Relaxed structures: Pm-3m TmAu(110) on Cm ScAl3N4(010) [wurtzite (11-20)]

10 cells of TmAu(110) on 3 of ScAl3N4(010), with [1-1-3] along [102]; the film is strained by −0.2% and −2.4% in the plane and +1.5% along its normal. The learned potential PET-MAD placed the film on the substrate, for up to three pairs of terminations. DFT then relaxed up to 6 Å on each side of the interface, with the rest of the substrate held and the rest of the film rigid, and the same atoms of each slab alone.

The interface (108 Al, 50 Au, 144 N, 36 Sc and 50 Tm atoms), relaxed in r2SCAN+rVV10:
388
Lattice="5.5923 10.1111 0 -11.1836 10.1111 0 0 0 44.8" pbc="T T F"
Sc -2.876 4.989 6.988
Sc 2.716 4.989 6.988
Sc -2.875 15.1 6.988
N -6.631 9.406 7.069
N -1.039 9.406 7.069
N 4.553 9.406 7.069
N -0.95 4.471 7.272
N -2.813 6.927 7.349
N 2.779 6.927 7.349
N -6.542 14.582 7.272
N -0.95 14.582 7.272
N -2.813 17.038 7.349
Al -8.17 10.241 7.438
Al -2.578 10.241 7.438
Al 3.014 10.241 7.438
N -8.326 12.045 7.354
N -2.734 12.045 7.354
N 2.858 12.045 7.354
Al -6.777 7.66 7.473
Al -1.185 7.66 7.473
Al -6.776 17.771 7.473
Al -1.108 2.709 7.566
Al -6.7 12.82 7.566
Al -1.108 12.82 7.566
N -3.865 4.414 8.683
N 1.727 4.414 8.683
Sc -5.566 10.06 8.664
Sc 0.026 10.06 8.664
N -3.864 14.525 8.683
Sc -5.566 20.171 8.664
Al -5.61 5.096 8.761
Al -0.018 5.096 8.761
N -5.59 7.06 8.817
N 0.002 7.06 8.817
Al -3.723 7.601 8.805
Al 1.869 7.601 8.805
N -9.179 9.515 8.802
N -3.587 9.515 8.802
N 2.005 9.515 8.802
Al -9.354 12.659 8.809
Al -3.762 12.659 8.809
Al 1.83 12.659 8.809
Al -5.609 15.207 8.761
N -5.59 17.171 8.817
Al -3.723 17.712 8.805
N 0.006 2.033 8.86
N -5.586 12.145 8.86
N 0.006 12.145 8.86
Sc -2.82 5.04 10.341
Sc 2.772 5.04 10.341
N -6.603 9.48 10.341
N -1.011 9.48 10.341
N 4.581 9.48 10.341
Sc -2.819 15.152 10.341
N -0.816 4.523 10.406
N -2.808 7.117 10.428
N 2.784 7.117 10.428
Al -6.548 7.603 10.434
Al -0.956 7.603 10.434
Al -8.343 10.146 10.409
Al -2.751 10.146 10.409
Al 2.841 10.146 10.409
N -8.364 12.119 10.413
N -2.772 12.119 10.413
N 2.82 12.119 10.413
N -6.408 14.634 10.406
N -0.816 14.634 10.406
N -2.808 17.228 10.428
Al -6.548 17.714 10.434
Al -0.906 2.615 10.45
Al -6.498 12.726 10.45
Al -0.906 12.726 10.45
N 0.002 2.079 11.995
N -3.834 4.414 11.995
N 1.758 4.414 11.995
Al -5.555 5.108 11.995
Al 0.037 5.108 11.995
N -5.553 7.067 11.995
N 0.039 7.067 11.995
Al -3.685 7.681 11.995
Al 1.907 7.681 11.995
N -9.186 9.583 11.995
N -3.594 9.583 11.995
N 1.998 9.583 11.995
Sc -11.182 10.11 11.995
Sc -5.59 10.11 11.995
Sc 0.002 10.11 11.995
N -5.589 12.19 11.995
N 0.003 12.19 11.995
Al -9.321 12.655 11.995
Al -3.729 12.655 11.995
Al 1.863 12.655 11.995
N -3.834 14.525 11.995
Al -5.555 15.219 11.995
N -5.552 17.179 11.995
Al -3.685 17.792 11.995
Al -0.889 2.625 13.595
N -0.798 4.527 13.595
Sc -2.795 5.054 13.595
N -2.793 7.134 13.595
N 2.798 7.134 13.595
Al -6.525 7.6 13.595
Al -0.933 7.6 13.595
N -6.63 9.47 13.595
N -1.038 9.47 13.595
N 4.554 9.47 13.595
Al -8.351 10.163 13.595
Al -2.759 10.163 13.595
Al 2.833 10.163 13.595
N -8.349 12.123 13.595
N -2.757 12.123 13.595
N 2.835 12.123 13.595
Al -6.481 12.736 13.595
Al -0.889 12.736 13.595
N -6.39 14.639 13.595
N -0.798 14.639 13.595
Sc -8.386 15.165 13.595
Sc -2.794 15.165 13.595
N -2.793 17.245 13.595
Al -6.525 17.711 13.595
N 0.002 2.079 15.196
N -3.834 4.414 15.196
N 1.758 4.414 15.196
Al -5.555 5.108 15.196
Al 0.037 5.108 15.196
N -5.553 7.067 15.196
N 0.039 7.067 15.196
Al -3.685 7.681 15.196
Al 1.907 7.681 15.196
N -9.186 9.583 15.196
N -3.594 9.583 15.196
N 1.998 9.583 15.196
Sc -11.182 10.11 15.196
Sc -5.59 10.11 15.196
Sc 0.002 10.11 15.196
N -5.589 12.19 15.196
N 0.003 12.19 15.196
Al -9.321 12.655 15.196
Al -3.729 12.655 15.196
Al 1.863 12.655 15.196
N -3.834 14.525 15.196
Al -5.555 15.219 15.196
N -5.552 17.179 15.196
Al -3.685 17.792 15.196
Al -0.889 2.625 16.797
N -0.798 4.527 16.797
Sc -2.795 5.054 16.797
N -2.793 7.134 16.797
N 2.798 7.134 16.797
Al -6.525 7.6 16.797
Al -0.933 7.6 16.797
N -6.63 9.47 16.797
N -1.038 9.47 16.797
N 4.554 9.47 16.797
Al -8.351 10.163 16.797
Al -2.759 10.163 16.797
Al 2.833 10.163 16.797
N -8.349 12.123 16.797
N -2.757 12.123 16.797
N 2.835 12.123 16.797
Al -6.481 12.736 16.797
Al -0.889 12.736 16.797
N -6.39 14.639 16.797
N -0.798 14.639 16.797
Sc -8.386 15.165 16.797
Sc -2.794 15.165 16.797
N -2.793 17.245 16.797
Al -6.525 17.711 16.797
N 0.002 2.079 18.398
N -3.834 4.414 18.398
N 1.758 4.414 18.398
Al -5.555 5.108 18.398
Al 0.037 5.108 18.398
N -5.553 7.067 18.398
N 0.039 7.067 18.398
Al -3.685 7.681 18.398
Al 1.907 7.681 18.398
N -9.186 9.583 18.398
N -3.594 9.583 18.398
N 1.998 9.583 18.398
Sc -11.182 10.11 18.398
Sc -5.59 10.11 18.398
Sc 0.002 10.11 18.398
N -5.589 12.19 18.398
N 0.003 12.19 18.398
Al -9.321 12.655 18.398
Al -3.729 12.655 18.398
Al 1.863 12.655 18.398
N -3.834 14.525 18.398
Al -5.555 15.219 18.398
N -5.552 17.179 18.398
Al -3.685 17.792 18.398
N 2.811 7.106 19.945
Al -0.904 2.629 19.974
N -0.823 4.524 19.982
Sc -2.822 5.031 20.046
N -2.817 7.11 19.994
Al -6.528 7.587 19.999
Al -0.961 7.601 19.968
N -6.609 9.471 20.02
N -1.047 9.477 20.005
N 4.562 9.479 19.999
Al -2.777 10.15 20.02
Al -8.335 10.169 19.992
Al 2.832 10.167 19.978
N -8.35 12.137 20
N -2.782 12.121 20.018
N 2.825 12.129 19.986
Al -6.477 12.734 19.996
Al -0.906 12.714 20.002
N -6.381 14.636 20.009
N -0.811 14.623 20.009
Sc -8.385 15.148 20.02
Sc -2.807 15.143 20.038
N -2.789 17.226 19.989
Al -6.526 17.713 19.969
N 0.008 7.051 21.523
Al 1.875 7.654 21.502
N 1.966 9.551 21.519
N -5.528 17.18 21.535
N -0.003 2.093 21.556
N 1.751 4.444 21.648
Al 0.009 5.108 21.58
N -5.6 7.027 21.61
Al -3.728 7.622 21.598
N -3.629 9.537 21.617
N -9.16 9.59 21.585
Sc -11.153 10.131 21.584
N -0.034 12.143 21.591
N -5.606 12.177 21.593
Al -3.75 12.65 21.626
Al 1.819 12.628 21.57
Al -9.337 12.69 21.588
Al -5.542 15.224 21.609
Al 0 15.159 21.648
Al -3.676 17.788 21.582
N -3.852 4.388 21.673
Sc -5.611 10.092 21.659
Sc -0.024 10.067 21.651
N -3.809 14.53 21.696
N 2.842 7.091 23.008
Al -0.927 2.618 23.135
Al -0.994 7.547 23.103
Al 2.808 10.102 23.111
N 2.819 12.054 23.12
Al -6.538 17.733 23.058
N -0.874 4.529 23.176
N -2.831 6.998 23.175
Al -6.566 7.57 23.212
N -1.095 9.4 23.225
N 4.552 9.485 23.151
Al -2.795 10.096 23.249
Al -8.368 10.202 23.198
N -2.82 12.06 23.239
N -8.358 12.18 23.199
Al -0.94 12.576 23.243
Al -6.493 12.748 23.187
N -6.402 14.652 23.216
N -2.825 17.221 23.206
Sc 2.775 5.058 23.298
N -6.647 9.453 23.306
N -0.833 14.495 23.259
Sc -2.881 4.913 23.377
Sc -2.802 15.139 23.359
N 0.107 7.17 24.574
Al 1.935 7.604 24.592
Al 1.709 12.322 24.642
N -5.617 17.276 24.646
N 0.008 2.043 24.651
Al -0.081 5.316 24.716
N -5.574 6.904 24.709
Al -3.781 7.537 24.706
N 1.994 9.478 24.655
N -9.327 9.645 24.695
N -0.083 11.784 24.727
N -5.617 12.117 24.717
Al -9.379 12.749 24.742
Al -3.797 17.858 24.73
N -3.632 9.409 24.82
Sc 5.451 10.127 24.813
Al -3.803 12.634 24.785
Al -5.599 15.361 24.775
N 1.606 4.5 24.897
Sc 0.007 9.534 24.934
Sc -5.589 10.076 24.907
Al 0.01 15.056 24.852
N -3.913 4.077 24.966
N -3.923 14.516 24.956
Tm -6.844 17.764 26.468
Tm -0.45 2.565 26.692
Tm 1.992 5.35 26.832
Tm -6.2 7.224 26.828
Tm -8.77 10.1 26.752
Au 2.594 11.14 26.83
Tm -6.126 12.674 26.792
Tm -3.016 9.453 26.939
Tm -0.482 11.917 26.858
Tm -3.389 3.949 27.036
Tm -3.322 14.874 26.987
Au -0.874 5.317 27.316
Au -3.443 6.743 27.384
Au -3.405 17.588 27.36
Au -3.324 12.118 27.484
Au -8.876 12.758 27.503
Au -0.571 14.623 27.512
Au -6.144 15.397 27.504
Au -5.97 9.945 27.633
Au 5.229 9.943 27.656
Tm 0.807 9.199 29.316
Au 3.488 8.062 29.641
Tm 3.556 11.163 29.685
Au 0.849 12.213 29.701
Au -4.7 14.143 29.743
Au -2.1 16.138 29.695
Tm -4.922 17.198 29.719
Au -2.028 4.006 29.844
Au 0.901 6.206 29.789
Tm -1.879 7.072 29.757
Au -4.686 8.201 29.788
Tm -7.562 8.976 29.824
Au -1.923 10.115 29.781
Au -7.485 11.974 29.844
Tm -1.9 13.177 29.837
Tm 0.772 3.147 29.863
Tm -4.773 5.242 29.87
Tm -4.702 11.168 29.862
Tm -7.588 15.059 29.859
Au -10.268 10.16 30.041
Au -0.552 2.066 32.254
Tm -3.348 3.077 32.254
Au 2.244 4.088 32.254
Tm -0.552 5.099 32.254
Au -3.348 6.11 32.254
Tm -6.144 7.121 32.254
Tm 2.244 7.121 32.254
Au -8.94 8.132 32.254
Au -0.552 8.132 32.254
Tm -3.348 9.143 32.254
Tm 5.04 9.143 32.254
Au -6.144 10.154 32.254
Au 2.244 10.154 32.254
Tm -8.94 11.165 32.254
Tm -0.552 11.165 32.254
Au -3.348 12.177 32.254
Tm -6.144 13.188 32.254
Au -0.552 14.199 32.254
Tm -3.348 15.21 32.254
Au -6.144 16.221 32.254
Tm 0.845 3.074 34.82
Tm -4.747 5.096 34.82
Tm -1.951 7.118 34.82
Tm -7.543 9.14 34.82
Tm 0.846 9.14 34.82
Tm -4.746 11.163 34.82
Tm 3.641 11.163 34.82
Tm -1.95 13.185 34.82
Tm -7.542 15.207 34.82
Tm -4.746 17.229 34.82
Au -1.95 4.087 35.068
Au 0.846 6.109 35.068
Au -4.746 8.131 35.068
Au 3.642 8.131 35.068
Au -10.338 10.153 35.068
Au -1.95 10.153 35.068
Au -7.542 12.175 35.068
Au 0.846 12.175 35.068
Au -4.746 14.198 35.068
Au -1.95 16.22 35.068
Au -0.556 2.064 37.229
Au 2.24 4.086 37.229
Au -3.352 6.108 37.229
Au -8.944 8.131 37.229
Au -0.556 8.131 37.229
Au -6.148 10.153 37.229
Au 2.24 10.153 37.229
Au -3.352 12.175 37.229
Au -0.556 14.197 37.229
Au -6.148 16.22 37.229
Tm -3.352 3.074 37.577
Tm -0.556 5.096 37.577
Tm -6.148 7.118 37.577
Tm 2.24 7.118 37.577
Tm -3.351 9.141 37.577
Tm 5.037 9.141 37.577
Tm -8.943 11.163 37.577
Tm -0.555 11.163 37.577
Tm -6.147 13.185 37.577
Tm -3.351 15.207 37.577

The strained slab of Pm-3m TmAu(110) alone (50 Au and 50 Tm atoms), relaxed in r2SCAN+rVV10:
100
Lattice="5.5923 10.1111 0 -11.1836 10.1111 0 0 0 24" pbc="T T F"
Tm -0.636 4.934 6.929
Tm -6.228 6.956 6.929
Tm 4.956 8.979 6.93
Tm -0.636 11.001 6.929
Tm -6.227 13.023 6.929
Tm 2.182 6.921 6.962
Tm -3.411 8.943 6.962
Tm -9.002 10.966 6.962
Tm 2.182 12.988 6.962
Tm -3.41 15.01 6.963
Au -0.602 1.9 7.191
Au 2.147 3.888 7.191
Au -3.445 5.91 7.191
Au -0.602 7.967 7.19
Au -6.194 9.989 7.19
Au 2.147 9.955 7.191
Au -3.445 11.977 7.191
Au -0.601 14.033 7.191
Au -6.193 16.056 7.19
Au -3.444 18.044 7.191
Au -1.96 3.948 9.404
Au 0.714 5.878 9.409
Au -4.878 7.9 9.408
Au 3.632 7.992 9.406
Au -10.47 9.923 9.412
Au -1.961 10.014 9.405
Au 0.714 11.944 9.41
Au -7.552 12.037 9.404
Au -4.878 13.966 9.409
Au -1.96 16.081 9.407
Tm 0.798 2.856 9.529
Tm -4.793 4.878 9.529
Tm -2.044 6.97 9.518
Tm 0.799 8.923 9.529
Tm -7.636 8.993 9.518
Tm -4.793 10.945 9.529
Tm 3.548 11.015 9.518
Tm -2.044 13.037 9.518
Tm -7.636 15.059 9.518
Tm -4.793 17.011 9.529
Au -0.624 1.88 11.992
Tm -0.624 4.913 11.992
Au -3.42 5.924 11.992
Tm -6.215 6.936 11.992
Tm 2.172 6.936 11.992
Au -0.623 7.947 11.992
Tm -3.419 8.958 11.992
Au -6.215 9.969 11.992
Au 2.173 9.969 11.992
Tm -9.011 10.98 11.992
Tm -0.623 10.98 11.992
Au -3.419 11.991 11.992
Tm -6.215 13.002 11.992
Tm 2.173 13.002 11.992
Au -9.011 14.013 11.992
Au -0.623 14.013 11.992
Tm -3.419 15.024 11.992
Au -6.215 16.036 11.992
Au -3.419 18.058 11.992
Tm -6.215 19.069 11.992
Tm 0.774 2.888 14.557
Tm -4.818 4.91 14.557
Tm -2.022 6.933 14.557
Tm -7.614 8.955 14.557
Tm 0.774 8.955 14.557
Tm -4.818 10.977 14.557
Tm 3.57 10.977 14.557
Tm -2.022 12.999 14.557
Tm -7.614 15.022 14.557
Tm -4.818 17.044 14.557
Au -2.022 3.901 14.806
Au 0.775 5.923 14.806
Au -4.817 7.946 14.806
Au 3.571 7.946 14.806
Au -10.409 9.968 14.806
Au -2.021 9.968 14.806
Au -7.613 11.99 14.806
Au 0.775 11.99 14.806
Au -4.817 14.012 14.806
Au -2.021 16.035 14.806
Au -0.628 1.878 16.967
Au -3.424 5.923 16.967
Au -0.628 7.945 16.967
Au -6.22 9.967 16.967
Au 2.168 9.967 16.967
Au -3.424 11.99 16.967
Au -9.015 14.012 16.967
Au -0.628 14.012 16.967
Au -6.22 16.034 16.967
Au -3.423 18.056 16.967
Tm -0.627 4.911 17.315
Tm -6.219 6.933 17.315
Tm 2.169 6.933 17.315
Tm -3.423 8.955 17.315
Tm -9.015 10.977 17.315
Tm -0.627 10.977 17.315
Tm -6.219 13 17.315
Tm 2.169 13 17.315
Tm -3.423 15.022 17.315
Tm -6.219 19.066 17.315
